Relaxed structures: Fd-3m TiW(111) [bcc (111)] on Fd-3m Si(111)

3 cells of TiW(111) on 4 of Si(111), with [11-2] along [10-1]; the film is strained by −1.1% and −1.1% in the plane and +1.2% along its normal. The learned potential PET-MAD placed the film on the substrate, for up to three pairs of terminations. DFT then relaxed up to 6 Å on each side of the interface, with the rest of the substrate held and the rest of the film rigid, and the same atoms of each slab alone.

The interface (4 H, 64 Si, 24 Ti and 24 W atoms), relaxed in r2SCAN+rVV10:
116
Lattice="7.6806 0 0 -3.8403 6.6516 0 0 0 51.84" pbc="T T F"
H 0.012 0.006 6.515
H 3.852 0.006 6.515
H -1.909 3.332 6.515
H 1.932 3.332 6.515
Si 0.009 0.004 8.009
Si 3.849 0.004 8.009
Si -1.912 3.33 8.009
Si 1.929 3.33 8.009
Si 1.928 1.111 8.765
Si 5.768 1.111 8.765
Si 0.008 4.437 8.765
Si 3.848 4.437 8.765
Si 1.929 1.112 11.114
Si 5.77 1.112 11.114
Si 0.009 4.438 11.114
Si 3.85 4.438 11.114
Si 0.01 2.22 11.894
Si 3.85 2.22 11.894
Si -1.911 5.546 11.894
Si 1.93 5.546 11.894
Si 0 2.217 14.241
Si 3.84 2.217 14.241
Si -1.92 5.543 14.241
Si 1.92 5.543 14.241
Si 0 0 15.024
Si 3.84 0 15.024
Si -1.92 3.326 15.024
Si 1.92 3.326 15.024
Si 0 0 17.376
Si 3.84 0 17.376
Si -1.92 3.326 17.376
Si 1.92 3.326 17.376
Si 1.92 1.109 18.16
Si 5.76 1.109 18.16
Si 0 4.434 18.16
Si 3.84 4.434 18.16
Si 1.92 1.109 20.512
Si 5.76 1.109 20.512
Si 0 4.434 20.512
Si 3.84 4.434 20.512
Si 0 2.217 21.296
Si 3.84 2.217 21.296
Si -1.92 5.543 21.296
Si 1.92 5.543 21.296
Si 0 2.217 23.647
Si 3.84 2.217 23.647
Si -1.92 5.543 23.647
Si 1.92 5.543 23.647
Si 0 0 24.431
Si 3.84 0 24.431
Si -1.92 3.326 24.431
Si 1.92 3.326 24.431
Si 0.025 6.636 26.72
Si 5.775 3.286 26.827
Si 1.951 3.367 26.81
Si -3.799 6.606 26.804
Si 1.967 1.13 27.475
Si 5.783 1.04 27.581
Si -0.003 4.452 27.579
Si 3.896 4.405 27.689
Si 5.173 0.545 29.848
Si 1.725 1.167 29.775
Si -0.066 5.277 29.783
Si -0.375 2.068 29.96
Si 4.074 4.478 30.071
Si 3.415 1.667 31.224
Si 3.099 6.163 31.236
Si -0.771 3.822 31.384
Ti 1.904 3.763 31.411
Ti -1.991 6.002 31.551
Ti 5.792 1.638 31.984
Ti 0.666 1.584 32.538
Ti 0.635 5.963 32.519
Ti 4.419 3.81 32.613
W 3.17 1.542 33.675
W 3.196 5.99 33.686
W -0.623 3.786 33.769
W 5.75 1.56 34.635
W 1.929 3.78 34.556
W -1.933 6.004 34.558
Ti 0.661 1.563 35.449
Ti 4.459 3.8 35.456
Ti 0.63 5.976 35.453
Ti 3.195 1.552 36.432
Ti 3.191 5.995 36.436
Ti -0.642 3.779 36.452
W 5.754 1.561 37.335
W 1.914 3.778 37.335
W -1.926 5.995 37.335
W 0.634 1.561 38.261
W 4.474 3.778 38.261
W 0.634 5.995 38.261
Ti 3.194 1.561 39.188
Ti -0.646 3.778 39.188
Ti 3.194 5.995 39.188
Ti 5.754 1.561 40.115
Ti 1.914 3.778 40.115
Ti -1.926 5.995 40.115
W 0.634 1.56 41.031
W 4.474 3.777 41.031
W 0.633 5.994 41.031
W 3.194 1.559 41.945
W -0.646 3.776 41.945
W 3.194 5.994 41.945
Ti 5.755 1.56 42.852
Ti 1.914 3.778 42.852
Ti -1.926 5.995 42.852
Ti 0.635 1.559 43.93
Ti 4.475 3.777 43.93
Ti 0.635 5.994 43.93
W 3.196 1.559 44.634
W -0.644 3.776 44.634
W 3.196 5.993 44.634
W 5.753 1.559 45.355
W 1.913 3.776 45.355
W -1.927 5.994 45.355

The strained slab of Fd-3m TiW(111) [bcc (111)] alone (24 Ti and 24 W atoms), relaxed in r2SCAN+rVV10:
48
Lattice="7.6806 0 0 -3.8403 6.6516 0 0 0 26.88" pbc="T T F"
Ti 5.496 1.112 6.698
Ti 2.441 3.778 6.7
Ti -2.175 6.453 6.7
Ti 0.506 1.795 7.577
Ti 4.747 3.782 7.577
Ti 0.51 5.772 7.581
W 3.201 1.566 8.347
W 3.203 6 8.347
W -0.639 3.782 8.68
W 5.75 1.545 9.355
W 1.945 3.785 9.357
W -1.93 6.021 9.357
Ti 0.649 1.552 10.302
Ti 4.466 3.783 10.303
Ti 0.65 6.016 10.304
Ti 3.199 1.563 11.181
Ti 3.2 5.997 11.181
Ti -0.64 3.781 11.262
W 5.761 1.565 12.137
W 1.92 3.782 12.137
W -1.92 5.999 12.137
W 0.64 1.565 13.062
W 4.481 3.782 13.062
W 0.64 5.999 13.062
Ti 3.2 1.565 13.99
Ti -0.64 3.782 13.99
Ti 3.2 5.999 13.99
Ti 5.76 1.565 14.916
Ti 1.92 3.782 14.916
Ti -1.92 5.999 14.916
W 0.64 1.564 15.832
W 4.48 3.781 15.832
W 0.64 5.998 15.832
W 3.2 1.563 16.747
W -0.64 3.78 16.747
W 3.2 5.997 16.747
Ti 5.761 1.565 17.654
Ti 1.921 3.782 17.654
Ti -1.92 5.999 17.654
Ti 0.641 1.563 18.732
Ti 4.482 3.78 18.732
Ti 0.641 5.998 18.732
W 3.202 1.563 19.436
W -0.638 3.78 19.436
W 3.202 5.997 19.436
W 5.76 1.563 20.157
W 1.919 3.78 20.157
W -1.921 5.998 20.157

The interface (4 H, 64 Si, 24 Ti and 24 W atoms), relaxed in r2SCAN+rVV10:
116
Lattice="7.6806 0 0 -3.8403 6.6516 0 0 0 53.76" pbc="T T F"
H 0.012 0.006 7.326
H 3.852 0.006 7.326
H -1.909 3.332 7.326
H 1.932 3.332 7.326
Si 0.009 0.004 8.82
Si 3.849 0.004 8.82
Si -1.912 3.33 8.82
Si 1.929 3.33 8.82
Si 1.928 1.111 9.576
Si 5.768 1.111 9.576
Si 0.008 4.437 9.576
Si 3.848 4.437 9.576
Si 1.929 1.112 11.925
Si 5.77 1.112 11.925
Si 0.009 4.438 11.925
Si 3.85 4.438 11.925
Si 0.01 2.22 12.705
Si 3.85 2.22 12.705
Si -1.911 5.546 12.705
Si 1.93 5.546 12.705
Si 0 2.217 15.051
Si 3.84 2.217 15.051
Si -1.92 5.543 15.051
Si 1.92 5.543 15.051
Si 0 0 15.835
Si 3.84 0 15.835
Si -1.92 3.326 15.835
Si 1.92 3.326 15.835
Si 0 0 18.187
Si 3.84 0 18.187
Si -1.92 3.326 18.187
Si 1.92 3.326 18.187
Si 1.92 1.109 18.971
Si 5.76 1.109 18.971
Si 0 4.434 18.971
Si 3.84 4.434 18.971
Si 1.92 1.109 21.323
Si 5.76 1.109 21.323
Si 0 4.434 21.323
Si 3.84 4.434 21.323
Si 0 2.217 22.107
Si 3.84 2.217 22.107
Si -1.92 5.543 22.107
Si 1.92 5.543 22.107
Si 0 2.217 24.458
Si 3.84 2.217 24.458
Si -1.92 5.543 24.458
Si 1.92 5.543 24.458
Si 0 0 25.242
Si 3.84 0 25.242
Si -1.92 3.326 25.242
Si 1.92 3.326 25.242
Si -1.897 3.395 27.521
Si 0.056 0.062 27.614
Si 1.904 3.359 27.642
Si -0.051 6.636 27.626
Si 5.732 1.157 28.158
Si 3.86 4.469 28.315
Si 1.957 1.182 28.546
Si -0.022 4.429 28.504
Si 5.98 1.111 30.41
Si 4.494 4.157 30.539
Si -0.777 4.002 30.768
Si 2.028 1.152 30.969
Si 2.281 5.653 31.254
Si 4.677 2.114 32.027
Si -2.678 6.022 32.033
Si 1.085 3.834 32.156
Ti -0.263 1.718 32.425
Ti -0.082 6.296 32.444
Ti 3.556 4.138 32.823
W 2.386 1.847 33.477
W -1.427 4.07 33.52
W 2.386 6.291 33.706
W 4.97 1.845 34.517
W -2.682 6.314 34.535
W 1.076 4.088 34.608
Ti -0.149 1.844 35.408
Ti -0.161 6.334 35.417
Ti 3.707 4.084 35.503
Ti 2.403 1.867 36.308
Ti -1.406 4.086 36.298
Ti 2.402 6.319 36.384
W 4.972 1.875 37.285
W 1.124 4.089 37.302
W -2.698 6.313 37.284
W -0.147 1.877 38.206
W 3.693 4.094 38.206
W -0.147 6.312 38.206
Ti 2.413 1.877 39.133
Ti -1.427 4.094 39.133
Ti 2.413 6.312 39.133
Ti 4.973 1.877 40.06
Ti 1.133 4.095 40.06
Ti -2.708 6.312 40.06
W -0.147 1.877 40.987
W 3.693 4.094 40.987
W -0.147 6.311 40.987
W 2.413 1.877 41.902
W -1.427 4.094 41.902
W 2.413 6.311 41.902
Ti 4.973 1.878 42.809
Ti 1.133 4.095 42.809
Ti -2.707 6.312 42.809
Ti -0.147 1.879 43.763
Ti 3.694 4.096 43.763
Ti -0.147 6.313 43.763
W 2.416 1.875 44.751
W -1.424 4.092 44.751
W 2.416 6.309 44.751
W 4.978 1.872 45.459
W 1.138 4.089 45.459
W -2.702 6.306 45.459
Ti -0.145 1.878 46.474
Ti 3.695 4.095 46.474
Ti -0.145 6.312 46.474

The strained slab of Fd-3m TiW(111) [bcc (111)] alone (24 Ti and 24 W atoms), relaxed in r2SCAN+rVV10:
48
Lattice="7.6806 0 0 -3.8403 6.6516 0 0 0 26.88" pbc="T T F"
Ti -0.125 1.907 6.564
Ti 3.715 4.124 6.564
Ti -0.125 6.341 6.564
W 2.433 1.904 7.582
W -1.407 4.121 7.582
W 2.433 6.338 7.582
W 4.993 1.902 8.276
W 1.153 4.119 8.276
W -2.688 6.337 8.276
Ti -0.128 1.903 9.251
Ti 3.713 4.12 9.251
Ti -0.128 6.338 9.251
Ti 2.43 1.899 10.203
Ti -1.41 4.116 10.203
Ti 2.43 6.333 10.203
W 4.989 1.897 11.128
W 1.149 4.115 11.128
W -2.691 6.332 11.128
W -0.131 1.899 12.048
W 3.71 4.117 12.048
W -0.131 6.334 12.048
Ti 2.43 1.899 12.975
Ti -1.411 4.117 12.975
Ti 2.43 6.334 12.975
Ti 4.989 1.9 13.902
Ti 1.149 4.117 13.902
Ti -2.691 6.334 13.902
W -0.131 1.899 14.829
W 3.71 4.117 14.829
W -0.131 6.334 14.829
W 2.429 1.899 15.744
W -1.411 4.116 15.744
W 2.429 6.334 15.744
Ti 4.99 1.9 16.652
Ti 1.149 4.117 16.652
Ti -2.691 6.334 16.652
Ti -0.13 1.901 17.605
Ti 3.71 4.118 17.605
Ti -0.13 6.336 17.605
W 2.432 1.897 18.593
W -1.408 4.114 18.593
W 2.432 6.332 18.593
W 4.995 1.894 19.301
W 1.154 4.112 19.301
W -2.686 6.329 19.301
Ti -0.129 1.9 20.316
Ti 3.711 4.118 20.316
Ti -0.129 6.335 20.316

The interface (4 H, 64 Si, 24 Ti and 24 W atoms), relaxed in r2SCAN+rVV10:
116
Lattice="7.6806 0 0 -3.8403 6.6516 0 0 0 53.76" pbc="T T F"
H 0.012 0.006 7.386
H 3.852 0.006 7.386
H -1.909 3.332 7.386
H 1.932 3.332 7.386
Si 0.009 0.004 8.88
Si 3.849 0.004 8.88
Si -1.912 3.33 8.88
Si 1.929 3.33 8.88
Si 1.928 1.111 9.636
Si 5.768 1.111 9.636
Si 0.008 4.437 9.636
Si 3.848 4.437 9.636
Si 1.929 1.112 11.985
Si 5.77 1.112 11.985
Si 0.009 4.438 11.985
Si 3.85 4.438 11.985
Si 0.01 2.22 12.764
Si 3.85 2.22 12.764
Si -1.911 5.546 12.764
Si 1.93 5.546 12.764
Si 0 2.217 15.111
Si 3.84 2.217 15.111
Si -1.92 5.543 15.111
Si 1.92 5.543 15.111
Si 0 0 15.895
Si 3.84 0 15.895
Si -1.92 3.326 15.895
Si 1.92 3.326 15.895
Si 0 0 18.247
Si 3.84 0 18.247
Si -1.92 3.326 18.247
Si 1.92 3.326 18.247
Si 1.92 1.109 19.031
Si 5.76 1.109 19.031
Si 0 4.434 19.031
Si 3.84 4.434 19.031
Si 1.92 1.109 21.383
Si 5.76 1.109 21.383
Si 0 4.434 21.383
Si 3.84 4.434 21.383
Si 0 2.217 22.166
Si 3.84 2.217 22.166
Si -1.92 5.543 22.166
Si 1.92 5.543 22.166
Si 0 2.217 24.518
Si 3.84 2.217 24.518
Si -1.92 5.543 24.518
Si 1.92 5.543 24.518
Si 0 0 25.302
Si 3.84 0 25.302
Si -1.92 3.326 25.302
Si 1.92 3.326 25.302
Si 7.663 0.029 27.63
Si -1.886 3.355 27.633
Si 1.82 3.315 27.686
Si 0.015 6.609 27.676
Si 3.809 4.423 28.239
Si 1.933 1.07 28.404
Si 5.752 1.157 28.414
Si -0.065 4.446 28.669
Si 3.755 4.448 30.511
Si 2.268 1.047 30.727
Si 6.119 1.199 30.726
Si -0.173 4.443 31.163
Si 1.9 3.215 31.448
Si 1.901 5.673 31.436
Si 4.885 2.351 32.256
Si -2.792 6.53 32.254
W 3.691 0.012 32.653
W -0.149 2.22 32.657
W 3.691 4.443 32.894
W -1.406 4.442 33.563
W 6.307 0.075 33.699
W 2.466 2.158 33.707
Ti 1.166 4.441 34.391
Ti 1.184 0.009 34.733
Ti 5.025 2.225 34.737
Ti -0.085 6.616 35.45
Ti -0.087 2.263 35.454
Ti 3.705 4.442 35.551
W 6.295 0.016 36.415
W 2.453 2.214 36.417
W -1.373 4.44 36.402
W 1.164 4.443 37.327
W 1.184 0.007 37.37
W 5.025 2.226 37.37
Ti 3.739 0.008 38.276
Ti -0.102 2.225 38.276
Ti 3.739 4.442 38.276
Ti 6.298 0.008 39.203
Ti 2.458 2.225 39.203
Ti -1.382 4.442 39.203
W 1.178 0.007 40.13
W 5.019 2.225 40.13
W 1.178 4.442 40.13
W 3.739 0.008 41.055
W -0.102 2.225 41.055
W 3.739 4.442 41.055
Ti 6.299 0.008 41.961
Ti 2.458 2.225 41.961
Ti -1.382 4.442 41.961
Ti 1.176 0.008 42.887
Ti 5.016 2.225 42.887
Ti 1.176 4.442 42.887
W 3.738 0.007 43.833
W -0.103 2.224 43.833
W 3.738 4.442 43.833
W 6.3 0.007 44.8
W 2.46 2.224 44.8
W -1.38 4.441 44.8
Ti 1.178 0.004 45.566
Ti 5.018 2.222 45.566
Ti 1.178 4.439 45.566
Ti 3.731 0.005 46.44
Ti -0.109 2.222 46.44
Ti 3.731 4.439 46.44

The strained slab of Fd-3m TiW(111) [bcc (111)] alone (24 Ti and 24 W atoms), relaxed in r2SCAN+rVV10:
48
Lattice="7.6806 0 0 -3.8403 6.6516 0 0 0 26.88" pbc="T T F"
W 3.735 0.006 6.754
W -0.106 2.223 6.754
W 3.734 4.44 6.754
W 6.296 0.009 7.478
W 2.456 2.226 7.478
W -1.384 4.443 7.478
Ti 1.177 0.01 8.172
Ti 5.017 2.227 8.172
Ti 1.177 4.444 8.172
Ti 3.735 0.008 9.248
Ti -0.105 2.225 9.248
Ti 3.735 4.442 9.248
W 6.294 0.007 10.15
W 2.454 2.224 10.15
W -1.386 4.441 10.15
W 1.175 0.01 11.039
W 5.016 2.227 11.039
W 1.175 4.444 11.039
Ti 3.736 0.011 11.977
Ti -0.104 2.228 11.977
Ti 3.736 4.445 11.977
Ti 6.296 0.011 12.904
Ti 2.455 2.228 12.904
Ti -1.385 4.445 12.904
W 1.176 0.011 13.831
W 5.016 2.228 13.831
W 1.176 4.445 13.831
W 3.736 0.011 14.756
W -0.104 2.228 14.756
W 3.736 4.445 14.756
Ti 6.296 0.011 15.662
Ti 2.456 2.228 15.662
Ti -1.385 4.446 15.662
Ti 1.174 0.011 16.588
Ti 5.014 2.228 16.588
Ti 1.174 4.446 16.588
W 3.735 0.011 17.534
W -0.105 2.228 17.534
W 3.735 4.445 17.534
W 6.298 0.01 18.501
W 2.457 2.228 18.501
W -1.383 4.445 18.501
Ti 1.176 0.008 19.267
Ti 5.016 2.225 19.267
Ti 1.176 4.442 19.267
Ti 3.729 0.008 20.141
Ti -0.112 2.225 20.141
Ti 3.729 4.443 20.141
